Relaxed structures from a DFT study of Te on Ru's site at the intrinsic stacking fault on (111) in Ru (Fm-3m)

They can include metastable forms, forms that only their symmetry keeps from distorting, and reference structures, such as a clean host or a free molecule. Many lattices were held, and may come from another functional. Learned potentials proposed many of the starting structures, and made any amorphous part.

A periodic cell with the fault and a point defect at one site (131 Ru and 1 Te atoms), relaxed in r2SCAN:
132
Lattice="8.0307 -4.6366 0 0 9.2731 0 0 0 23.9451" pbc="T T T"
Ru 6.692 -2.318 0.045
Ru 0.001 0.001 0.046
Ru 2.676 0.001 0.046
Ru 5.355 0 0.042
Ru 8.03 0.001 0.042
Ru 1.338 2.317 0.046
Ru 4.016 2.319 0.045
Ru 6.692 2.317 0.042
Ru 2.678 4.637 0.042
Ru 5.353 4.637 0.042
Ru 1.338 6.954 0.045
Ru 4.016 6.954 0.042
Ru 5.357 -3.091 2.225
Ru 1.338 -0.773 2.221
Ru 4.013 -0.771 2.225
Ru 6.693 -0.775 2.225
Ru 0 1.546 2.221
Ru 2.677 1.546 2.221
Ru 5.351 1.546 2.225
Ru 1.338 3.861 2.225
Ru 4.014 3.861 2.225
Ru 6.694 3.865 2.225
Ru 0.002 6.184 2.225
Ru 2.675 6.184 2.225
Ru 5.345 -1.541 4.404
Ru 8.027 -1.543 4.405
Ru 1.338 0.773 4.412
Ru 4.02 0.774 4.405
Ru 6.692 0.773 4.421
Ru 2.68 3.094 4.405
Ru 5.362 3.096 4.404
Ru 8.03 3.087 4.405
Ru 1.338 5.4 4.404
Ru 4.015 5.409 4.421
Ru 6.688 5.411 4.405
Ru 2.678 7.723 4.405
Ru 6.691 -2.317 6.602
Ru 0.006 0.003 6.58
Ru 2.671 0.003 6.58
Ru 5.36 0.002 6.576
Ru 8.026 0.004 6.576
Ru 1.338 2.311 6.58
Ru 4.017 2.319 6.602
Ru 6.691 2.312 6.576
Ru 2.682 4.641 6.576
Ru 5.348 4.639 6.576
Ru 4.017 6.948 6.576
Ru 1.338 6.953 6.602
Ru 7.966 -3.054 8.707
Ru 2.742 1.583 8.707
Ru 1.338 8.425 8.707
Ru 5.355 -3.078 8.79
Ru 4.015 -0.773 8.795
Ru 6.682 -0.78 8.79
Ru 5.353 1.558 8.79
Ru 1.338 3.863 8.795
Ru 4.026 3.857 8.79
Ru 6.693 3.864 8.795
Ru 0.012 6.176 8.79
Ru 2.665 6.176 8.79
Te 1.338 0.773 10.905
Ru 5.358 -1.548 10.971
Ru 8.017 -1.494 10.958
Ru 4.067 0.758 10.958
Ru 6.692 0.773 10.967
Ru 2.69 3.143 10.958
Ru 5.35 3.089 10.971
Ru 7.993 3.054 10.958
Ru 1.338 5.414 10.971
Ru 4.015 5.409 10.967
Ru 6.641 5.395 10.958
Ru 2.715 7.69 10.958
Ru 5.35 -3.088 13.086
Ru 8.008 -3.078 13.134
Ru 4.017 -0.774 13.086
Ru 6.688 -0.771 13.086
Ru 5.358 1.548 13.086
Ru 2.699 1.558 13.134
Ru 1.338 3.866 13.086
Ru 4.019 3.866 13.086
Ru 6.69 3.863 13.086
Ru 0 6.178 13.086
Ru 2.677 6.178 13.086
Ru 1.338 8.475 13.134
Ru 5.357 -1.547 15.238
Ru 1.338 0.773 15.209
Ru 6.692 0.773 15.248
Ru 5.351 3.089 15.238
Ru 1.338 5.413 15.238
Ru 4.015 5.409 15.248
Ru 6.681 -3.848 15.258
Ru 8.012 -1.544 15.258
Ru 4.027 0.788 15.258
Ru 2.696 3.093 15.258
Ru 0.008 7.71 15.258
Ru 2.669 7.71 15.258
Ru 6.697 -2.321 17.448
Ru 4.011 2.316 17.448
Ru 1.338 6.96 17.448
Ru 4.016 -2.316 17.451
Ru 2.682 -0.003 17.456
Ru 5.352 -0.002 17.451
Ru 1.338 2.324 17.456
Ru 6.691 2.32 17.451
Ru 0.002 4.636 17.451
Ru 2.675 4.636 17.451
Ru 5.355 4.635 17.451
Ru 8.026 4.634 17.456
Ru 5.353 -3.091 19.624
Ru 1.338 -0.77 19.621
Ru 4.015 -0.773 19.618
Ru 6.692 -0.772 19.624
Ru 0.003 1.544 19.621
Ru 2.674 1.544 19.621
Ru 5.354 1.545 19.624
Ru 1.338 3.864 19.618
Ru 4.015 3.864 19.624
Ru 6.692 3.864 19.618
Ru -0.001 6.182 19.624
Ru 2.677 6.182 19.624
Ru 6.693 -3.863 21.806
Ru 2.676 -1.546 21.806
Ru 5.354 -1.546 21.809
Ru 1.338 0.773 21.805
Ru 4.015 0.774 21.806
Ru 6.692 0.773 21.805
Ru -0.001 3.09 21.806
Ru 2.677 3.09 21.806
Ru 5.353 3.091 21.809
Ru 1.338 5.41 21.809
Ru 4.015 5.409 21.805
Ru 0.001 7.728 21.806

A periodic cell with the fault and a point defect at one site (131 Ru and 1 Te atoms), relaxed in r2SCAN:
132
Lattice="8.0307 -4.6366 0 0 9.2731 0 0 0 23.9451" pbc="T T T"
Ru 4.014 -2.318 0.039
Ru 6.693 -2.318 0.039
Ru 0.003 0.002 0.039
Ru 2.677 0 0.04
Ru 5.351 0.002 0.039
Ru 1.338 2.319 0.04
Ru 4.016 2.319 0.04
Ru 6.692 2.319 0.039
Ru 0 4.636 0.039
Ru 2.677 4.634 0.039
Ru 5.354 4.636 0.039
Ru 1.339 6.955 0.039
Ru 5.354 -3.091 2.236
Ru 8.028 -3.092 2.215
Ru 4.018 -0.775 2.215
Ru 6.685 -0.769 2.217
Ru 2.677 1.546 2.22
Ru 5.357 1.545 2.215
Ru 1.338 3.867 2.215
Ru 4.016 3.867 2.215
Ru 6.699 3.868 2.217
Ru 0 6.182 2.236
Ru 2.677 6.174 2.217
Ru 1.336 8.498 2.215
Ru 6.686 -3.858 4.403
Ru 5.351 -1.554 4.403
Ru 8.025 -1.542 4.425
Ru 1.342 0.775 4.402
Ru 4.012 0.775 4.402
Ru 6.698 0.779 4.403
Ru 2.677 3.087 4.402
Ru 5.36 3.095 4.425
Ru 1.33 5.411 4.403
Ru 4.024 5.411 4.403
Ru 0.003 7.719 4.403
Ru 2.677 7.721 4.425
Ru 2.677 -0.059 6.509
Ru 1.288 2.348 6.509
Ru 4.066 2.348 6.509
Ru 6.698 -2.306 6.587
Ru 0.012 0.007 6.605
Ru 5.342 0.007 6.605
Ru 8.024 -0.011 6.587
Ru 6.686 2.33 6.587
Ru 2.677 4.623 6.605
Ru 5.361 4.625 6.587
Ru 1.352 6.954 6.587
Ru 4.002 6.954 6.587
Te 2.677 1.546 8.733
Ru 5.354 -3.091 8.807
Ru 7.94 -3.101 8.793
Ru 4.069 -0.847 8.793
Ru 6.69 -0.771 8.808
Ru 5.445 1.536 8.793
Ru 1.301 3.947 8.793
Ru 4.053 3.947 8.793
Ru 6.695 3.865 8.808
Ru 0 6.182 8.807
Ru 2.677 6.179 8.808
Ru 1.285 8.426 8.793
Ru 2.677 -1.54 10.968
Ru 5.356 -1.547 10.978
Ru 1.324 0.764 11.019
Ru 4.03 0.764 11.019
Ru 6.695 0.772 10.978
Ru 0.004 3.088 10.968
Ru 2.677 3.108 11.019
Ru 5.349 3.088 10.968
Ru 8.029 3.089 10.978
Ru 1.338 5.412 10.978
Ru 4.016 5.412 10.978
Ru 6.69 5.408 10.978
Ru 5.354 -3.091 13.087
Ru 8.023 -3.09 13.09
Ru 4.019 -0.78 13.09
Ru 6.696 -0.775 13.076
Ru 2.677 1.546 13.093
Ru 5.361 1.546 13.09
Ru 1.334 3.87 13.09
Ru 4.02 3.87 13.09
Ru 6.688 3.861 13.076
Ru 0 6.182 13.087
Ru 2.677 6.187 13.076
Ru 1.335 8.494 13.09
Ru 2.677 -1.539 15.23
Ru 5.356 -1.543 15.246
Ru 1.332 0.769 15.242
Ru 4.021 0.769 15.242
Ru 6.691 0.769 15.246
Ru 0.006 3.088 15.23
Ru 2.677 3.098 15.242
Ru 5.348 3.088 15.23
Ru 8.028 3.094 15.246
Ru 1.342 5.41 15.246
Ru 4.012 5.41 15.246
Ru 6.694 5.406 15.246
Ru 4.017 -2.319 17.449
Ru 6.691 -2.32 17.449
Ru 2.677 0.003 17.447
Ru 5.357 -0.002 17.447
Ru 1.341 2.317 17.447
Ru 4.013 2.317 17.447
Ru 6.694 2.317 17.449
Ru 0 4.639 17.449
Ru 2.677 4.64 17.447
Ru 5.354 4.639 17.449
Ru 8.028 4.635 17.447
Ru 1.336 6.954 17.449
Ru 5.354 -3.091 19.612
Ru 1.34 -0.773 19.616
Ru 4.013 -0.773 19.616
Ru 6.694 -0.774 19.617
Ru 0.001 1.547 19.616
Ru 2.677 1.546 19.612
Ru 5.353 1.547 19.616
Ru 1.338 3.862 19.616
Ru 4.016 3.862 19.616
Ru 6.69 3.863 19.617
Ru 0 6.182 19.612
Ru 2.677 6.184 19.617
Ru 6.692 -3.864 21.803
Ru 2.677 -1.546 21.806
Ru 5.354 -1.546 21.803
Ru 1.337 0.772 21.805
Ru 4.016 0.772 21.805
Ru 6.693 0.773 21.803
Ru -0.001 3.091 21.806
Ru 2.677 3.092 21.805
Ru 5.355 3.091 21.806
Ru 1.338 5.409 21.803
Ru 4.016 5.409 21.803
Ru 0 7.727 21.803

A periodic cell with the fault and a point defect at one site (131 Ru and 1 Te atoms), relaxed in r2SCAN:
132
Lattice="8.0307 -4.6366 0 0 9.2731 0 0 0 23.9451" pbc="T T T"
Ru 4.006 -2.313 0.033
Ru 6.692 -2.314 0.031
Ru 0 0 0.034
Ru 2.68 -0.002 0.031
Ru 1.338 2.322 0.031
Ru 4.025 2.324 0.033
Ru 6.689 2.316 0.031
Ru 0 4.626 0.033
Ru 5.351 4.634 0.031
Ru 1.342 6.953 0.031
Ru 5.354 0 0.05
Ru 2.677 4.637 0.05
Ru 5.351 -3.089 2.237
Ru 1.334 -0.77 2.215
Ru 4.023 -0.768 2.213
Ru 6.684 -0.768 2.213
Ru 0 1.54 2.215
Ru 2.68 1.547 2.237
Ru 5.354 1.536 2.213
Ru 1.347 3.868 2.213
Ru 4.007 3.869 2.213
Ru 6.697 3.867 2.215
Ru 0 6.179 2.237
Ru 2.677 6.173 2.213
Ru 6.643 -3.835 4.331
Ru 1.388 0.801 4.331
Ru 0 7.67 4.331
Ru 5.345 -1.556 4.411
Ru 2.663 -1.538 4.431
Ru 4.011 0.785 4.411
Ru 6.705 0.77 4.411
Ru 0 3.075 4.431
Ru 2.685 3.081 4.411
Ru 5.367 3.099 4.431
Ru 1.325 5.407 4.411
Ru 4.02 5.422 4.411
Ru 4.016 -2.318 6.591
Ru 6.648 -2.242 6.597
Te 0 0 6.589
Ru 2.765 0 6.597
Ru 5.354 0 6.587
Ru 6.648 2.242 6.597
Ru 4.015 2.318 6.591
Ru 1.382 2.395 6.597
Ru 0 4.637 6.591
Ru 2.677 4.637 6.587
Ru 5.266 4.636 6.597
Ru 1.383 6.879 6.597
Ru 5.365 -3.097 8.797
Ru 4.002 -0.785 8.81
Ru 6.709 -0.779 8.81
Ru 2.666 1.539 8.797
Ru 5.35 1.563 8.81
Ru 1.321 3.858 8.81
Ru 4.029 3.852 8.81
Ru 0 6.195 8.797
Ru 2.68 6.2 8.81
Ru 1.389 -0.802 8.877
Ru 0 1.604 8.877
Ru 6.642 3.835 8.877
Ru 6.688 -3.861 10.98
Ru 2.682 -1.549 10.963
Ru 5.355 -1.546 10.973
Ru 1.343 0.775 10.98
Ru 4.014 0.772 10.973
Ru 6.692 0.774 10.973
Ru 0 3.097 10.963
Ru 2.676 3.09 10.973
Ru 5.348 3.088 10.963
Ru 1.338 5.411 10.973
Ru 4.016 5.409 10.973
Ru 0 7.722 10.98
Ru 5.354 -3.091 13.075
Ru 1.338 -0.773 13.085
Ru 4.017 -0.773 13.078
Ru 6.692 -0.772 13.078
Ru 0 1.545 13.085
Ru 2.676 1.545 13.075
Ru 5.353 1.545 13.078
Ru 1.339 3.865 13.078
Ru 4.014 3.864 13.078
Ru 6.693 3.864 13.085
Ru 0 6.183 13.075
Ru 2.678 6.181 13.078
Ru 6.697 -3.867 15.243
Ru 2.678 -1.546 15.232
Ru 5.35 -1.541 15.24
Ru 1.333 0.77 15.243
Ru 4.021 0.774 15.24
Ru 6.69 0.767 15.24
Ru 0 3.092 15.232
Ru 2.681 3.096 15.24
Ru 5.353 3.091 15.232
Ru 1.341 5.404 15.24
Ru 4.009 5.41 15.24
Ru 0 7.733 15.243
Ru 4.018 -2.32 17.442
Ru 6.691 -2.319 17.443
Ru 0 0 17.44
Ru 2.677 0.002 17.443
Ru 5.354 0 17.44
Ru 1.34 2.317 17.443
Ru 4.012 2.317 17.442
Ru 6.694 2.318 17.443
Ru 0 4.64 17.442
Ru 2.677 4.637 17.44
Ru 5.354 4.638 17.443
Ru 1.337 6.954 17.443
Ru 5.352 -3.09 19.613
Ru 1.339 -0.773 19.614
Ru 4.016 -0.772 19.613
Ru 6.692 -0.773 19.613
Ru 0 1.546 19.614
Ru 2.678 1.546 19.613
Ru 5.354 1.545 19.613
Ru 1.339 3.864 19.613
Ru 4.015 3.864 19.613
Ru 6.692 3.863 19.614
Ru 0 6.18 19.613
Ru 2.677 6.181 19.613
Ru 6.692 -3.864 21.8
Ru 2.676 -1.545 21.801
Ru 5.354 -1.548 21.8
Ru 1.339 0.773 21.8
Ru 4.013 0.773 21.8
Ru 6.694 0.774 21.8
Ru 0 3.09 21.801
Ru 2.677 3.089 21.8
Ru 5.354 3.091 21.801
Ru 1.337 5.411 21.8
Ru 4.017 5.41 21.8
Ru 0 7.727 21.8

A periodic cell with the fault and a point defect at one site (131 Ru and 1 Te atoms), relaxed in r2SCAN:
132
Lattice="8.0307 -4.6366 0 0 9.2731 0 0 0 23.9451" pbc="T T T"
Ru 6.698 -2.308 0.035
Ru 8.024 -0.01 0.035
Ru 6.687 2.329 0.035
Ru 5.36 4.627 0.035
Ru 1.35 6.954 0.035
Ru 4.004 6.954 0.035
Ru 0.013 0.008 0.053
Ru 5.34 0.008 0.053
Ru 2.677 4.621 0.053
Ru 5.354 -3.091 2.229
Ru 7.941 -3.091 2.228
Ru 4.06 -0.85 2.228
Ru 6.693 -0.773 2.228
Te 2.677 1.546 2.229
Ru 5.444 1.545 2.228
Ru 1.294 3.942 2.228
Ru 4.06 3.942 2.228
Ru 6.692 3.864 2.228
Ru 0 6.182 2.229
Ru 2.677 6.183 2.228
Ru 1.293 8.423 2.228
Ru 2.677 -1.531 4.413
Ru 5.359 -1.534 4.43
Ru 6.686 0.762 4.43
Ru 0.013 3.084 4.413
Ru 5.341 3.084 4.413
Ru 8.025 3.102 4.43
Ru 1.351 5.409 4.43
Ru 4.003 5.409 4.43
Ru 6.699 5.399 4.43
Ru 1.29 0.745 4.502
Ru 4.064 0.745 4.502
Ru 2.677 3.147 4.502
Ru 6.685 -2.321 6.608
Ru 2.677 0.005 6.608
Ru 5.357 -0.002 6.584
Ru 8.03 0.008 6.608
Ru 1.343 2.316 6.608
Ru 4.011 2.316 6.608
Ru 6.7 2.315 6.608
Ru 2.677 4.641 6.584
Ru 5.355 4.644 6.608
Ru 8.027 4.635 6.584
Ru 1.332 6.95 6.608
Ru 4.022 6.95 6.608
Ru 5.354 -3.091 8.795
Ru 8.028 -3.088 8.814
Ru 4.014 -0.777 8.814
Ru 6.701 -0.778 8.813
Ru 2.677 1.546 8.81
Ru 5.357 1.549 8.814
Ru 1.334 3.865 8.814
Ru 4.019 3.865 8.814
Ru 6.684 3.859 8.813
Ru 0 6.182 8.795
Ru 2.677 6.192 8.813
Ru 1.34 8.496 8.814
Ru 2.677 -1.545 10.968
Ru 5.355 -1.546 10.968
Ru 1.338 0.773 10.969
Ru 4.016 0.773 10.969
Ru 6.693 0.772 10.968
Ru 0 3.091 10.968
Ru 2.677 3.091 10.969
Ru 5.354 3.091 10.968
Ru 8.029 3.09 10.968
Ru 1.339 5.411 10.968
Ru 4.015 5.411 10.968
Ru 6.691 5.409 10.968
Ru 5.354 -3.091 13.069
Ru 1.338 -0.772 13.072
Ru 4.016 -0.772 13.072
Ru 6.692 -0.773 13.073
Ru 0 1.545 13.072
Ru 2.677 1.546 13.072
Ru 5.353 1.545 13.072
Ru 1.339 3.864 13.072
Ru 4.015 3.864 13.072
Ru 6.693 3.864 13.073
Ru 0 6.182 13.069
Ru 2.677 6.182 13.073
Ru 6.692 -3.863 15.233
Ru 5.353 -1.546 15.233
Ru 8.028 -1.544 15.234
Ru 1.338 0.772 15.234
Ru 4.016 0.772 15.234
Ru 6.692 0.774 15.233
Ru 2.677 3.092 15.234
Ru 5.356 3.093 15.234
Ru 1.338 5.409 15.233
Ru 4.016 5.409 15.233
Ru 0.001 7.727 15.233
Ru 2.677 7.725 15.234
Ru 6.693 -2.317 17.435
Ru 0 0 17.437
Ru 2.677 0 17.436
Ru 5.354 0 17.437
Ru 8.03 -0.001 17.435
Ru 1.339 2.318 17.436
Ru 4.015 2.318 17.436
Ru 6.691 2.32 17.435
Ru 2.677 4.636 17.437
Ru 5.355 4.635 17.435
Ru 1.34 6.955 17.435
Ru 4.014 6.955 17.435
Ru 5.354 -3.091 19.62
Ru 8.027 -3.093 19.6
Ru 4.019 -0.775 19.6
Ru 6.684 -0.768 19.602
Ru 2.677 1.546 19.605
Ru 5.357 1.544 19.6
Ru 1.338 3.868 19.6
Ru 4.016 3.868 19.6
Ru 6.701 3.869 19.602
Ru 0 6.182 19.62
Ru 2.677 6.172 19.602
Ru 1.335 8.498 19.6
Ru 5.355 -1.555 21.788
Ru 8.029 -1.544 21.814
Ru 1.344 0.776 21.791
Ru 4.01 0.776 21.791
Ru 6.701 0.777 21.788
Ru 2.677 3.085 21.791
Ru 5.356 3.092 21.814
Ru 8.03 3.081 21.788
Ru 1.33 5.415 21.788
Ru 4.023 5.415 21.788
Ru 6.683 5.413 21.788
Ru 2.677 7.725 21.814
Ru 2.677 -0.058 23.904
Ru 1.289 2.347 23.904
Ru 4.065 2.347 23.904

A periodic cell with the fault and a point defect at one site (131 Ru and 1 Te atoms), relaxed in r2SCAN:
132
Lattice="8.0307 -4.6366 0 0 9.2731 0 0 0 23.9451" pbc="T T T"
Ru 4.015 -2.318 0.044
Ru 6.649 -2.242 0.044
Te 0 0 0.044
Ru 2.764 0 0.044
Ru 5.354 0 0.044
Ru 6.649 2.242 0.044
Ru 4.015 2.318 0.044
Ru 1.382 2.394 0.044
Ru 0 4.637 0.044
Ru 2.677 4.637 0.044
Ru 5.266 4.637 0.044
Ru 1.382 6.879 0.044
Ru 5.368 -3.099 2.221
Ru 4.008 -0.784 2.239
Ru 6.706 -0.774 2.239
Ru 2.663 1.538 2.221
Ru 5.348 1.557 2.239
Ru 1.325 3.863 2.239
Ru 4.023 3.853 2.239
Ru 0 6.198 2.221
Ru 2.683 6.194 2.239
Ru 1.392 -0.804 2.314
Ru 0 1.607 2.314
Ru 6.639 3.833 2.314
Ru 6.698 -3.867 4.435
Ru 2.677 -1.545 4.415
Ru 5.354 -1.537 4.437
Ru 1.332 0.769 4.435
Ru 4.023 0.768 4.437
Ru 6.684 0.769 4.437
Ru 0 3.091 4.415
Ru 2.676 3.1 4.437
Ru 5.354 3.091 4.415
Ru 1.346 5.406 4.437
Ru 4.008 5.404 4.437
Ru 0 7.734 4.435
Ru 4.024 -2.323 6.607
Ru 6.689 -2.315 6.609
Ru 0 0 6.603
Ru 2.681 0.001 6.609
Ru 5.354 0 6.588
Ru 1.341 2.322 6.609
Ru 4.007 2.313 6.607
Ru 6.691 2.314 6.609
Ru 0 4.646 6.607
Ru 2.677 4.637 6.588
Ru 5.349 4.637 6.609
Ru 1.34 6.951 6.609
Ru 5.357 -3.093 8.807
Ru 1.339 -0.773 8.806
Ru 4.013 -0.774 8.807
Ru 6.694 -0.774 8.807
Ru 0 1.546 8.806
Ru 2.674 1.544 8.807
Ru 5.354 1.548 8.807
Ru 1.336 3.862 8.807
Ru 4.018 3.863 8.807
Ru 6.692 3.863 8.806
Ru 0 6.186 8.807
Ru 2.677 6.185 8.807
Ru 6.692 -3.864 10.965
Ru 2.677 -1.546 10.962
Ru 5.355 -1.545 10.966
Ru 1.339 0.773 10.965
Ru 4.015 0.772 10.966
Ru 6.691 0.773 10.966
Ru 0 3.091 10.962
Ru 2.676 3.092 10.966
Ru 5.354 3.091 10.962
Ru 1.339 5.41 10.966
Ru 4.015 5.408 10.966
Ru 0 7.727 10.965
Ru 5.354 -3.091 13.072
Ru 1.339 -0.773 13.069
Ru 4.015 -0.772 13.068
Ru 6.691 -0.773 13.068
Ru 0 1.546 13.069
Ru 2.677 1.546 13.072
Ru 5.355 1.545 13.068
Ru 1.339 3.863 13.068
Ru 4.015 3.865 13.068
Ru 6.692 3.864 13.069
Ru 0 6.182 13.072
Ru 2.676 6.181 13.068
Ru 6.692 -3.863 15.228
Ru 2.674 -1.544 15.227
Ru 5.354 -1.548 15.227
Ru 1.339 0.773 15.228
Ru 4.013 0.774 15.227
Ru 6.694 0.774 15.227
Ru 0 3.088 15.227
Ru 2.677 3.089 15.227
Ru 5.357 3.093 15.227
Ru 1.336 5.411 15.227
Ru 4.018 5.41 15.227
Ru 0 7.727 15.228
Ru 4.007 -2.313 17.426
Ru 6.691 -2.314 17.425
Ru 0 0 17.43
Ru 2.681 -0.001 17.425
Ru 5.354 0 17.445
Ru 1.34 2.322 17.425
Ru 4.024 2.323 17.426
Ru 6.689 2.315 17.425
Ru 0 4.627 17.426
Ru 2.677 4.637 17.445
Ru 5.349 4.636 17.425
Ru 1.341 6.951 17.425
Ru 5.354 -3.091 19.619
Ru 1.332 -0.769 19.599
Ru 4.023 -0.768 19.597
Ru 6.684 -0.769 19.597
Ru 0 1.539 19.599
Ru 2.677 1.545 19.619
Ru 5.354 1.537 19.597
Ru 1.346 3.868 19.597
Ru 4.008 3.869 19.597
Ru 6.698 3.867 19.599
Ru 0 6.182 19.619
Ru 2.676 6.173 19.597
Ru 6.639 -3.833 21.72
Ru 1.392 0.804 21.72
Ru 0 7.666 21.72
Ru 5.348 -1.557 21.794
Ru 2.663 -1.538 21.812
Ru 4.008 0.784 21.794
Ru 6.706 0.774 21.794
Ru 0 3.075 21.812
Ru 2.683 3.079 21.794
Ru 5.368 3.099 21.812
Ru 1.325 5.41 21.794
Ru 4.023 5.42 21.794
